Relaxed point defects in PbDy2Te4 (Pnma)

Each is one defect in a periodic cell, named by the atoms that it adds and removes. Nearby atoms may have rearranged, and its site needn't be the most stable one. Unless it was free, the lattice is the bulk crystal's, which may come from another functional.

Pb in place of one Dy atom (Dy23Pb13Te48, charge +1), relaxed in r2SCAN+rVV10:
84
Lattice="0 -13.0458 0 -13.7978 0 0 0 0 -15.7645" pbc="T T T"
Te -5.128 -11.944 -15.017
Te -5.156 -7.583 -15.021
Te -5.16 -3.255 -15.012
Te -1.345 -11.955 -14.614
Te -1.327 -7.605 -14.606
Te -1.33 -3.256 -14.598
Pb -8.162 -11.955 -14.506
Dy -8.174 -7.565 -14.437
Dy -8.175 -3.28 -14.441
Dy -13.041 -9.785 -13.929
Dy -13.034 -5.436 -13.937
Dy -13.038 -1.082 -13.923
Te -11.005 -7.609 -13.132
Te -11.006 -3.26 -13.127
Te -11.068 -11.952 -13.048
Pb -3.225 -9.765 -12.893
Pb -3.25 -5.422 -12.925
Pb -3.24 -1.097 -12.904
Te -7.487 -9.73 -12.416
Te -7.491 -5.428 -12.392
Te -7.505 -1.126 -12.403
Te -0.585 -9.793 -11.229
Te -0.599 -5.438 -11.249
Te -0.602 -1.081 -11.231
Pb -10.135 -9.762 -10.738
Pb -10.156 -5.425 -10.723
Pb -10.154 -1.092 -10.734
Te -4.114 -11.96 -10.528
Te -4.099 -7.609 -10.514
Te -4.109 -3.264 -10.519
Dy -6.136 -9.792 -9.72
Dy -6.123 -5.444 -9.69
Dy -6.143 -1.089 -9.72
Dy -1.285 -11.961 -9.203
Dy -1.258 -7.6 -9.219
Dy -1.261 -3.267 -9.221
Te -8.225 -11.95 -9.051
Te -8.217 -7.599 -9.035
Te -8.226 -3.275 -9.037
Te -12.076 -11.944 -8.616
Te -12.056 -7.593 -8.608
Te -12.058 -3.26 -8.611
Te -1.743 -9.766 -7.143
Te -1.738 -5.435 -7.125
Te -1.742 -1.104 -7.146
Te -5.585 -9.797 -6.721
Te -5.586 -5.45 -6.691
Te -5.585 -1.11 -6.726
Dy -12.536 -9.774 -6.55
Dy -12.537 -1.081 -6.555
Dy -12.531 -5.431 -6.541
Dy -7.691 -7.622 -6.051
Dy -7.683 -3.269 -6.051
Dy -7.667 -11.975 -6.049
Te -9.696 -9.797 -5.234
Te -9.695 -5.441 -5.21
Te -9.699 -1.092 -5.237
Pb -3.672 -11.987 -5.061
Pb -3.663 -7.664 -5.081
Pb -3.648 -3.294 -5.071
Te -13.213 -11.954 -4.525
Te -13.198 -7.608 -4.512
Te -13.209 -3.246 -4.511
Te -6.29 -11.948 -3.358
Te -6.312 -3.244 -3.352
Te -6.318 -7.607 -3.343
Pb -10.582 -11.974 -2.871
Pb -10.544 -7.643 -2.837
Pb -10.56 -3.258 -2.82
Te -2.77 -9.794 -2.68
Te -2.784 -5.458 -2.679
Te -2.774 -1.11 -2.68
Dy -0.769 -11.972 -1.835
Dy -0.759 -7.623 -1.824
Dy -0.77 -3.276 -1.819
Dy -5.568 -9.763 -1.329
Dy -5.594 -5.418 -1.326
Dy -5.579 -1.08 -1.335
Te -12.465 -5.449 -1.162
Te -12.461 -9.813 -1.149
Te -12.465 -1.093 -1.145
Te -8.597 -9.692 -0.816
Te -8.619 -5.426 -0.781
Te -8.606 -1.161 -0.823

Dy in place of one Pb atom (Dy49Pb23Te96, charge +1), relaxed in r2SCAN+rVV10:
168
Lattice="-13.7978 -13.0458 0 13.7978 -13.0458 0 0 -13.0458 15.7645" pbc="T T T"
Te -5.148 -20.67 0.696
Te -5.163 -16.304 0.725
Te 8.649 -16.293 0.698
Te -5.157 -11.957 0.72
Te 8.656 -11.958 0.697
Te -5.163 -7.613 0.726
Te -1.321 -25.004 1.163
Te -1.321 -20.658 1.151
Te -1.321 -16.302 1.156
Te -1.315 -11.958 1.165
Te -1.32 -7.613 1.156
Te -1.321 -3.258 1.151
Dy 5.635 -20.657 1.337
Dy -8.162 -16.303 1.337
Dy 5.646 -16.296 1.317
Dy -8.157 -11.958 1.338
Dy 5.654 -11.958 1.311
Dy 5.647 -7.62 1.316
Dy 0.776 -22.828 1.834
Dy 0.768 -18.479 1.836
Dy -13.021 -14.134 1.833
Dy 0.776 -14.132 1.825
Dy 0.776 -9.783 1.826
Dy 0.769 -5.436 1.835
Te 2.799 -25.004 2.648
Te 2.805 -16.305 2.636
Te 2.807 -11.957 2.632
Te 2.806 -7.609 2.635
Te 2.796 -20.653 2.654
Te -11 -16.308 2.654
Pb -3.242 -22.82 2.846
Pb -3.241 -18.48 2.836
Pb -3.248 -14.132 2.828
Pb 10.557 -14.133 2.847
Pb -3.247 -9.775 2.827
Pb -3.239 -5.429 2.837
Te 6.308 -22.829 3.372
Te -7.493 -18.489 3.356
Te 6.304 -18.473 3.357
Te -7.488 -14.131 3.373
Te 6.314 -14.129 3.352
Te 6.313 -9.788 3.352
Te -0.595 -27.178 4.511
Te -0.598 -22.828 4.512
Te -0.611 -18.45 4.529
Te -0.603 -14.15 4.521
Te -0.603 -9.764 4.522
Te -0.607 -5.463 4.527
Pb 3.658 -22.83 5.036
Pb -10.136 -18.489 5.026
Pb 3.661 -18.472 5.027
Pb -10.139 -14.131 5.036
Pb 3.672 -14.13 5.021
Pb 3.671 -9.784 5.02
Te -4.099 -25.001 5.234
Te 9.693 -20.66 5.239
Te -4.1 -20.649 5.233
Te -4.104 -16.3 5.239
Te 9.698 -16.309 5.233
Te -4.091 -11.956 5.232
Dy -6.129 -22.827 6.043
Dy -6.133 -18.481 6.039
Dy 7.666 -18.479 6.038
Dy 7.669 -14.132 6.043
Dy 7.674 -22.837 6.052
Dy -6.124 -14.123 6.053
Dy -1.254 -29.353 6.541
Dy -1.255 -25.003 6.547
Dy -1.256 -20.653 6.542
Dy -1.238 -11.958 6.509
Dy -1.29 -16.295 6.574
Dy -1.289 -7.618 6.573
Te 5.589 -25.002 6.738
Te -8.231 -20.652 6.719
Te 5.591 -20.667 6.728
Te -8.208 -16.292 6.729
Te 5.567 -16.306 6.719
Te 5.575 -11.956 6.714
Te 1.746 -29.363 7.152
Te 1.747 -25.003 7.154
Te 1.745 -20.645 7.153
Te 1.705 -16.274 7.164
Te 1.745 -11.958 7.163
Te 1.707 -7.638 7.164
Te -1.742 -31.528 8.611
Te -1.739 -27.181 8.605
Te -1.739 -22.827 8.605
Te -1.742 -18.477 8.612
Te -1.79 -14.046 8.69
Te -1.788 -9.869 8.687
Te -5.576 -27.181 9.033
Te -5.577 -22.829 9.033
Te -5.582 -18.487 9.034
Te 8.216 -18.477 9.033
Te 8.282 -22.883 9.064
Te -5.516 -14.079 9.066
Dy 1.263 -31.531 9.216
Dy 1.259 -27.179 9.212
Dy 1.259 -22.828 9.213
Dy 1.264 -18.476 9.216
Dy 1.281 -14.118 9.239
Dy 1.281 -9.796 9.237
Dy -7.663 -25.004 9.705
Dy 6.117 -25.003 9.736
Dy -7.677 -20.659 9.711
Dy 6.14 -20.668 9.712
Dy -7.657 -16.293 9.713
Dy 6.122 -16.302 9.711
Te 4.107 -27.181 10.535
Dy 10.285 -25.003 10.522
Te -9.695 -22.837 10.542
Te 4.107 -22.827 10.536
Te -9.69 -18.47 10.52
Te 4.109 -18.49 10.521
Te 4.102 -14.126 10.544
Pb -3.663 -29.333 10.725
Pb -3.661 -25.003 10.722
Pb -3.663 -20.672 10.725
Pb 10.115 -20.57 10.72
Pb -3.684 -16.386 10.72
Te 0.592 -33.705 11.247
Te 0.594 -29.355 11.245
Te 0.596 -25.004 11.248
Te 0.594 -20.652 11.246
Te 0.594 -16.303 11.248
Te 0.603 -11.957 11.262
Te 7.676 -25.006 12.298
Te -6.307 -29.351 12.392
Te -6.308 -25.005 12.392
Te -6.31 -20.657 12.392
Te 7.491 -20.649 12.392
Te -6.308 -16.314 12.393
Pb 3.239 -33.695 12.921
Pb 3.23 -29.369 12.927
Pb 3.233 -25.006 12.927
Te 11.007 -22.911 12.922
Pb 3.231 -20.644 12.926
Pb 3.24 -16.319 12.923
Te -2.791 -14.054 12.923
Pb -10.531 -25.006 12.953
Te -2.808 -31.534 13.119
Te -2.8 -27.176 13.115
Te -2.801 -22.829 13.115
Te -2.808 -18.474 13.12
Dy -0.802 -33.728 13.915
Dy -0.773 -29.352 13.929
Dy -0.773 -25.002 13.933
Dy -0.773 -20.654 13.929
Dy -0.8 -16.281 13.915
Dy 13.035 -25.004 13.95
Dy -5.651 -31.52 14.431
Dy -5.644 -27.177 14.425
Dy 8.185 -27.167 14.393
Dy -5.644 -22.831 14.424
Dy 8.186 -22.842 14.391
Dy -5.651 -18.489 14.432
Te 1.307 -35.872 14.602
Te 1.293 -31.55 14.599
Te 1.324 -27.18 14.604
Te 1.324 -22.824 14.605
Te 1.295 -18.458 14.6
Te 1.308 -14.133 14.601
Te 5.149 -31.528 15.039
Te -8.648 -27.177 15.039
Te 5.193 -27.169 14.998
Te -8.648 -22.831 15.04
Te 5.194 -22.84 14.997
Te 5.149 -18.479 15.04

Pb in place of one Dy atom (Dy47Pb25Te96, charge -1), relaxed in r2SCAN+rVV10:
168
Lattice="-13.7978 -13.0458 0 13.7978 -13.0458 0 0 -13.0458 15.7645" pbc="T T T"
Te -5.157 -20.641 0.75
Te -5.159 -16.304 0.73
Te 8.641 -16.319 0.749
Te -5.156 -11.957 0.73
Te -5.159 -7.611 0.729
Te 8.642 -11.957 0.766
Te -1.32 -25.005 1.169
Te -1.325 -20.658 1.175
Te -1.325 -16.308 1.177
Te -1.321 -11.96 1.174
Te -1.324 -7.609 1.176
Te -1.325 -3.259 1.175
Dy 5.638 -20.652 1.336
Dy -8.16 -16.309 1.337
Dy 5.642 -16.304 1.343
Dy -8.155 -11.958 1.345
Dy 5.638 -11.959 1.339
Dy 5.642 -7.612 1.344
Dy 0.771 -22.828 1.839
Dy 0.768 -18.482 1.842
Dy -13.027 -14.136 1.838
Dy 0.775 -14.137 1.831
Dy 0.774 -9.782 1.83
Dy 0.769 -5.435 1.842
Te 2.798 -25.005 2.643
Te 2.796 -20.651 2.645
Te -11.002 -16.312 2.645
Te 2.8 -16.31 2.658
Te 2.797 -11.959 2.659
Te 2.8 -7.609 2.657
Pb -3.242 -22.826 2.851
Pb -3.245 -18.472 2.857
Pb -3.24 -14.127 2.86
Pb 10.556 -14.13 2.851
Pb -3.238 -9.782 2.859
Pb -3.245 -5.437 2.856
Te 6.314 -22.814 3.357
Te -7.495 -18.478 3.379
Te 6.304 -18.484 3.379
Te -7.483 -14.148 3.356
Te 6.303 -14.132 3.381
Te 6.302 -9.785 3.382
Te -0.596 -27.174 4.526
Te -0.596 -22.831 4.526
Te -0.598 -18.482 4.525
Te -0.589 -14.13 4.518
Te -0.588 -9.784 4.518
Te -0.598 -5.431 4.524
Pb 3.68 -22.846 5.038
Pb -10.136 -18.469 5.049
Pb 3.663 -18.494 5.05
Pb -10.117 -14.118 5.037
Pb 3.659 -14.136 5.047
Pb 3.659 -9.781 5.046
Te -4.101 -20.651 5.246
Te 9.7 -20.652 5.236
Te -4.098 -16.308 5.237
Te 9.697 -16.308 5.247
Te -4.091 -11.957 5.245
Te -4.094 -25.003 5.253
Dy -6.125 -22.827 6.06
Dy 7.666 -22.836 6.064
Dy -6.128 -18.472 6.064
Dy 7.669 -18.489 6.064
Dy -6.131 -14.125 6.064
Dy 7.672 -14.134 6.061
Dy -1.259 -29.352 6.559
Dy -1.244 -25.003 6.565
Te 5.574 -25.004 6.597
Dy -1.259 -20.655 6.56
Dy -1.257 -16.301 6.556
Dy -1.25 -11.958 6.556
Dy -1.256 -7.615 6.554
Te -8.22 -20.652 6.728
Te 5.572 -20.656 6.736
Te -8.225 -16.303 6.736
Te 5.577 -16.307 6.729
Te 5.58 -11.956 6.727
Te 1.735 -29.356 7.166
Te 1.751 -25.002 7.191
Te 1.735 -20.651 7.166
Te 1.745 -16.309 7.161
Te 1.751 -11.958 7.165
Te 1.746 -7.606 7.162
Te -1.745 -31.532 8.61
Te -1.755 -27.182 8.614
Te -1.754 -22.826 8.614
Te -1.745 -18.476 8.612
Te -1.729 -14.13 8.607
Te -1.731 -9.785 8.606
Te 8.26 -22.777 9.035
Te -5.536 -14.187 9.033
Te -5.578 -27.179 9.052
Te -5.578 -22.832 9.051
Te -5.579 -18.498 9.051
Te 8.219 -18.462 9.051
Dy 1.257 -31.532 9.228
Dy 1.252 -27.191 9.237
Dy 1.254 -22.815 9.238
Dy 1.257 -18.476 9.227
Dy 1.258 -14.134 9.222
Dy 1.257 -9.782 9.222
Dy -7.671 -25.005 9.719
Pb 6.049 -25.005 9.7
Dy -7.674 -20.654 9.722
Dy 6.13 -20.665 9.733
Dy -7.669 -16.296 9.733
Dy 6.124 -16.309 9.723
Te -9.698 -22.836 10.541
Te -9.701 -18.5 10.543
Te 4.097 -18.463 10.539
Te 4.1 -14.129 10.54
Te 4.023 -27.293 10.608
Te 4.026 -22.717 10.612
Pb -3.658 -29.359 10.741
Pb -3.661 -25.004 10.735
Pb 10.029 -25.002 10.727
Pb 10.125 -20.667 10.719
Pb -3.659 -20.649 10.74
Pb -3.672 -16.295 10.72
Te 0.592 -33.706 11.262
Te 0.553 -29.378 11.259
Te 0.577 -25.003 11.254
Te 0.554 -20.631 11.259
Te 0.592 -16.302 11.262
Te 0.602 -11.958 11.257
Te -6.306 -29.352 12.407
Te -6.307 -25.003 12.403
Te -6.306 -20.656 12.406
Te 7.497 -20.653 12.411
Te -6.3 -16.306 12.411
Te 7.511 -25.002 12.474
Pb 3.259 -25.008 12.849
Pb 3.231 -33.705 12.93
Pb 3.218 -29.364 12.929
Pb -10.567 -25.008 12.93
Pb 3.218 -20.649 12.93
Pb 3.232 -16.311 12.929
Te -2.806 -31.524 13.136
Te -2.804 -27.176 13.13
Te -2.803 -22.834 13.13
Te 10.998 -22.824 13.126
Te -2.806 -18.485 13.134
Te -2.799 -14.142 13.126
Dy -0.787 -33.705 13.947
Dy -0.777 -29.355 13.95
Dy -0.767 -25.004 13.947
Dy 13.009 -25.005 13.934
Dy -0.776 -20.653 13.948
Dy -0.787 -16.304 13.946
Dy -5.643 -31.53 14.441
Dy -5.645 -27.177 14.437
Dy 8.162 -27.174 14.45
Dy -5.645 -22.83 14.437
Dy -5.643 -18.477 14.439
Dy 8.162 -22.833 14.45
Te 1.311 -35.879 14.615
Te 1.302 -31.542 14.623
Te 1.314 -27.18 14.611
Te 1.314 -22.826 14.611
Te 1.303 -18.465 14.624
Te 1.311 -14.13 14.614
Te 5.155 -31.524 15.047
Te -8.645 -27.176 15.045
Te -8.644 -22.831 15.044
Te 5.155 -18.484 15.048
Te 5.153 -27.182 15.053
Te 5.154 -22.828 15.056
